Relaxed surfaces of N9Ti12Zn8 (P-1)

Miller indices refer to the conventional cell with roughly a = 5.2 Å, b = 5.2 Å, c = 29.0 Å, alpha = 93.4°, beta = 88.3°, gamma = 120.0°. A slab's termination, or an adsorbate's site, needn't be the most stable one. Unless it was free, the lattice is the bulk crystal's, which may come from another functional.

A (001) slab (18 N, 24 Ti and 16 Zn atoms), relaxed in r2SCAN:
58
Lattice="5.1738 0 0 -2.5829 4.4832 0 0 0 42.4866" pbc="T T F"
Zn 2.171 0.136 7.768
Zn 4.826 0.143 7.772
Zn 3.496 2.439 7.765
Zn 0.912 2.401 8.188
Zn 3.493 0.912 9.868
Zn 0.867 0.914 10.563
Zn 2.22 3.116 10.563
Zn -0.36 3.186 10.564
Ti 3.497 0.907 12.596
Ti -1.677 3.898 12.803
Ti 0.909 2.402 12.872
N 1.781 0.906 13.905
N -0.822 2.394 13.905
N 1.768 3.905 13.907
Ti -0.009 0.836 15.107
Ti 2.719 2.393 15.103
Ti 0.017 3.979 15.103
N 3.499 0.906 16.357
N -1.681 3.899 16.356
Ti 1.819 0.845 17.6
Ti -0.896 2.416 17.6
Ti 1.815 3.974 17.641
N 0.047 0.914 18.801
N 2.626 2.413 18.8
N 0.058 3.897 18.801
Ti 3.452 0.981 20.005
Ti 0.87 2.338 19.965
Ti -1.594 3.899 20.006
N 1.763 0.924 21.243
N -0.803 2.406 21.244
Ti 0.09 0.991 22.522
Ti 2.681 2.348 22.482
Ti -0.029 3.914 22.481
N 3.507 0.917 23.686
N 0.913 2.416 23.686
N -1.681 3.915 23.686
Ti 1.735 3.839 24.845
Ti 1.856 0.914 24.886
Ti -0.859 2.484 24.887
N 2.635 2.423 26.129
N 0.058 3.913 26.13
Ti 3.414 0.937 27.383
Ti 0.969 2.493 27.379
Ti -1.64 3.834 27.384
N 1.782 0.935 28.581
N -0.822 2.424 28.582
N 1.782 3.908 28.58
Ti 0.05 0.928 29.614
Ti 0.054 3.915 29.683
Ti 2.637 2.423 29.89
Zn 1.32 0.144 31.923
Zn 3.914 0.213 31.923
Zn 0.093 2.415 31.923
Zn 2.64 2.418 32.619
Zn 0.048 0.928 34.298
Zn 2.638 0.89 34.722
Zn -1.211 3.194 34.719
Zn 1.307 3.187 34.715
